Relaxed structures: Pnma SrCaSn(100) on Fm-3m SrSe(100)

2 cells of SrCaSn(100) on 5 of SrSe(100), with [010] along [01-3]; the film is strained by +2.9% and −3.9% in the plane and +0.7% along its normal. The learned potential PET-MAD placed the film on the substrate, for up to three pairs of terminations. DFT then relaxed up to 6 Å on each side of the interface, with the rest of the substrate held and the rest of the film rigid, and the same atoms of each slab alone.

The interface (24 Ca, 30 Se, 24 Sn and 54 Sr atoms), relaxed in r2SCAN+rVV10:
132
Lattice="4.4203 8.8405 0 -8.8405 4.4203 0 0 0 56" pbc="T T F"
Se 0.001 0.004 6.683
Se -4.42 4.425 6.683
Se 0.001 4.425 6.683
Se -4.42 8.845 6.683
Se 0.001 8.845 6.683
Sr -2.209 2.214 6.765
Sr -6.629 6.634 6.765
Sr -2.209 6.634 6.765
Sr 2.212 6.634 6.765
Sr -2.209 11.054 6.765
Se -2.21 2.214 9.828
Sr -8.835 4.425 9.803
Sr -4.415 4.425 9.803
Sr 0.005 4.425 9.803
Se -6.63 6.634 9.828
Se -2.21 6.634 9.828
Se 2.211 6.634 9.828
Sr -4.415 8.845 9.803
Sr 0.005 8.845 9.803
Se -2.21 11.054 9.828
Se 0 0 12.938
Sr -2.21 2.21 12.938
Se -4.42 4.42 12.938
Se 0 4.42 12.938
Sr -6.63 6.63 12.938
Sr -2.21 6.63 12.938
Sr 2.21 6.63 12.938
Se -4.42 8.841 12.938
Se 0 8.841 12.938
Sr -2.21 11.051 12.938
Sr 0 0 16.064
Se -2.21 2.21 16.064
Sr -4.42 4.42 16.064
Sr 0 4.42 16.064
Se -6.63 6.63 16.064
Se -2.21 6.63 16.064
Se 2.21 6.63 16.064
Sr -4.42 8.841 16.064
Sr 0 8.841 16.064
Se -2.21 11.051 16.064
Sr -2.204 2.216 19.146
Se 0.032 4.404 19.146
Sr 2.228 6.633 19.149
Se 0 0.004 19.2
Se -4.418 4.402 19.22
Sr -6.604 6.601 19.213
Sr -2.22 6.622 19.193
Se -0.007 8.856 19.16
Sr -2.229 11.061 19.183
Se -4.423 8.832 19.274
Se -2.186 2.219 22.223
Sr 0.097 4.45 22.174
Se 2.182 6.648 22.214
Sr -0.1 8.892 22.198
Se -2.129 6.599 22.269
Se -2.239 11.073 22.309
Sr -4.316 4.452 22.42
Se -6.622 6.544 22.393
Sr 4.359 8.799 22.358
Sr -4.399 8.756 22.504
Sr -1.482 2.758 25.099
Sr 1.383 7.087 25.109
Ca -2.236 11.215 25.19
Ca -6.687 6.007 25.362
Sn 3.987 8.679 26.249
Sn -4.25 4.241 26.466
Sn 1.246 4.258 26.462
Sn -1.639 8.603 26.596
Ca -1.449 5.656 27.323
Ca 0.87 10.097 27.465
Sr -4.723 7.674 28.087
Sr -2.596 11.867 28.546
Sr 2.018 6.749 28.848
Sr -0.101 2.32 28.89
Ca -3.638 4.133 29.806
Ca -1.401 8.463 29.822
Sn -0.867 5.465 30.638
Sn 1.343 9.885 30.638
Sn -6.389 5.461 30.851
Sn -4.179 9.881 30.851
Ca 1.914 4.08 31.618
Ca 4.124 8.5 31.618
Sr -3.487 6.781 32.656
Sr -1.277 11.201 32.656
Sr -1.419 2.99 33.072
Sr 0.791 7.41 33.072
Ca -6.82 5.685 34.106
Ca -4.61 10.105 34.106
Sn 1.484 4.301 34.872
Sn 3.694 8.721 34.872
Sn -4.041 4.304 35.092
Sn -1.83 8.724 35.092
Ca -1.293 5.688 35.857
Ca 0.917 10.108 35.857
Sr -4.735 7.41 36.893
Sr -2.525 11.831 36.893
Sr -0.172 2.359 37.308
Sr 2.038 6.779 37.308
Ca -3.61 4.082 38.344
Ca -1.4 8.502 38.344
Sn -0.867 5.465 39.115
Sn 1.343 9.885 39.115
Sn -6.389 5.461 39.328
Sn -4.179 9.881 39.328
Ca 1.914 4.08 40.095
Ca 4.124 8.5 40.095
Sr -3.487 6.781 41.133
Sr -1.277 11.201 41.133
Sr -1.419 2.99 41.549
Sr 0.791 7.41 41.549
Ca -6.82 5.685 42.583
Ca -4.61 10.105 42.583
Sn 1.484 4.301 43.349
Sn 3.694 8.721 43.349
Sn -4.041 4.304 43.569
Sn -1.83 8.724 43.569
Ca -1.277 5.684 44.316
Ca 0.933 10.104 44.316
Sr -4.712 7.404 45.371
Sr -2.502 11.824 45.371
Sr -0.138 2.351 45.847
Sr 2.072 6.771 45.847
Ca -3.489 4.026 46.771
Ca -1.279 8.446 46.771
Sn -0.806 5.445 47.513
Sn 1.404 9.865 47.513
Sn -6.311 5.435 48.017
Sn -4.101 9.855 48.017
Ca 1.816 4.133 48.705
Ca 4.026 8.553 48.705
Sr -3.45 6.767 49.307
Sr -1.24 11.187 49.307

The strained slab of Pnma SrCaSn(100) alone (24 Ca, 24 Sn and 24 Sr atoms), relaxed in r2SCAN+rVV10:
72
Lattice="4.4203 8.8405 0 -8.8405 4.4203 0 0 0 38.4" pbc="T T F"
Sr -1.409 2.966 7.008
Sr 0.801 7.387 7.008
Ca -6.703 5.613 7.608
Ca -4.493 10.033 7.609
Sn 1.435 4.307 8.32
Sn 3.646 8.727 8.32
Sn -4.067 4.295 8.785
Sn -1.856 8.716 8.785
Ca -1.4 5.725 9.514
Ca 0.811 10.145 9.515
Sr -4.748 7.398 10.449
Sr -2.539 11.819 10.448
Sr -0.175 2.35 10.941
Sr 2.035 6.769 10.941
Ca -3.61 4.067 11.97
Ca -1.4 8.488 11.969
Sn -0.846 5.447 12.738
Sn 1.364 9.867 12.738
Sn -6.369 5.442 12.95
Sn -4.159 9.863 12.95
Ca 1.935 4.062 13.718
Ca 4.145 8.482 13.718
Sr -3.467 6.762 14.755
Sr -1.257 11.182 14.755
Sr -1.399 2.971 15.171
Sr 0.812 7.392 15.171
Ca -6.8 5.667 16.206
Ca -4.589 10.087 16.206
Sn 1.505 4.283 16.972
Sn 3.715 8.703 16.972
Sn -4.02 4.286 17.192
Sn -1.81 8.706 17.192
Ca -1.273 5.669 17.956
Ca 0.937 10.089 17.956
Sr -4.714 7.392 18.993
Sr -2.504 11.812 18.993
Sr -0.152 2.341 19.408
Sr 2.058 6.761 19.408
Ca -3.59 4.064 20.444
Ca -1.38 8.484 20.444
Sn -0.846 5.447 21.215
Sn 1.364 9.867 21.215
Sn -6.369 5.442 21.427
Sn -4.159 9.863 21.427
Ca 1.935 4.062 22.195
Ca 4.145 8.482 22.195
Sr -3.467 6.762 23.232
Sr -1.257 11.182 23.232
Sr -1.399 2.971 23.648
Sr 0.812 7.392 23.648
Ca -6.8 5.667 24.683
Ca -4.589 10.087 24.683
Sn 1.505 4.283 25.448
Sn 3.715 8.703 25.448
Sn -4.02 4.286 25.669
Sn -1.81 8.706 25.669
Ca -1.257 5.665 26.416
Ca 0.953 10.086 26.416
Sr -4.691 7.385 27.471
Sr -2.481 11.806 27.471
Sr -0.117 2.332 27.947
Sr 2.093 6.753 27.947
Ca -3.469 4.007 28.87
Ca -1.258 8.428 28.87
Sn -0.785 5.427 29.613
Sn 1.425 9.847 29.613
Sn -6.29 5.417 30.116
Sn -4.08 9.837 30.116
Ca 1.837 4.115 30.805
Ca 4.047 8.535 30.805
Sr -3.429 6.749 31.407
Sr -1.219 11.169 31.407
